Relaxed surfaces of Zr2Pd (I4/mmm)

Miller indices refer to the conventional cell with roughly a = 3.3 Å, c = 10.9 Å. A slab's termination, or an adsorbate's site, needn't be the most stable one. Unless it was free, the lattice is the bulk crystal's, which may come from another functional.

A (110) slab (4 Pd and 8 Zr atoms), relaxed in RPBE:
12
Lattice="4.7593 0 0 -2.3797 5.4743 0 0 0 22.139" pbc="T T F"
Pd 0 0 7.563
Zr 2.38 1.641 7.609
Zr 0 3.833 7.609
Pd 2.38 0 9.869
Zr 0 1.734 9.851
Zr 2.38 3.74 9.851
Pd 0 0 12.27
Zr 2.38 1.734 12.288
Zr 0 3.74 12.288
Zr 0 1.641 14.53
Zr 2.38 3.833 14.53
Pd 2.38 0 14.576

A (110) slab with C added as an adsorbate (1 C, 8 Pd and 16 Zr atoms), relaxed in RPBE with the first 12 atoms held:
25
Lattice="2.3797 5.4743 0 -7.139 5.4743 0 0 0 22.139" pbc="T T F"
Pd 0 0 6.313
Pd -2.38 5.474 6.313
Zr -4.759 3.833 6.359
Zr 0 3.833 6.359
Zr -4.759 7.115 6.359
Zr 0 7.115 6.359
Zr 0 1.734 8.601
Zr -2.38 3.74 8.601
Pd -4.759 5.474 8.619
Pd 0 5.474 8.619
Zr -2.38 7.209 8.601
Zr -4.759 9.214 8.601
Pd -4.736 10.915 10.878
Zr -4.752 3.745 11.038
Pd -2.408 5.497 11.035
Zr -4.746 7.202 11.025
Zr -0.016 7.173 11.019
Zr -0.007 3.734 11.076
Zr 0.073 1.654 13.304
Zr -2.254 3.75 13.315
Pd -4.694 5.398 13.3
Zr -2.438 7.167 13.276
Zr -4.896 9.33 13.265
Pd -0.038 5.868 13.476
C -0.002 3.768 13.604

A (110) slab (8 Pd and 16 Zr atoms), relaxed in RPBE with the first 12 atoms held:
24
Lattice="2.3797 5.4743 0 -7.139 5.4743 0 0 0 22.139" pbc="T T F"
Pd 0 0 6.313
Pd -2.38 5.474 6.313
Zr -4.759 3.833 6.359
Zr 0 3.833 6.359
Zr -4.759 7.115 6.359
Zr 0 7.115 6.359
Zr 0 1.734 8.601
Zr -2.38 3.74 8.601
Pd -4.759 5.474 8.619
Pd 0 5.474 8.619
Zr -2.38 7.209 8.601
Zr -4.759 9.214 8.601
Pd 0 0.001 10.999
Zr -4.756 3.74 11.039
Zr 0 3.738 11.041
Pd -2.381 5.474 11.023
Zr -4.76 7.211 11.04
Zr -0.002 7.204 11.041
Zr 0.006 1.628 13.275
Zr -2.364 3.828 13.281
Pd -4.746 5.459 13.336
Pd -0.012 5.488 13.34
Zr -2.393 7.118 13.281
Zr -4.765 9.32 13.274
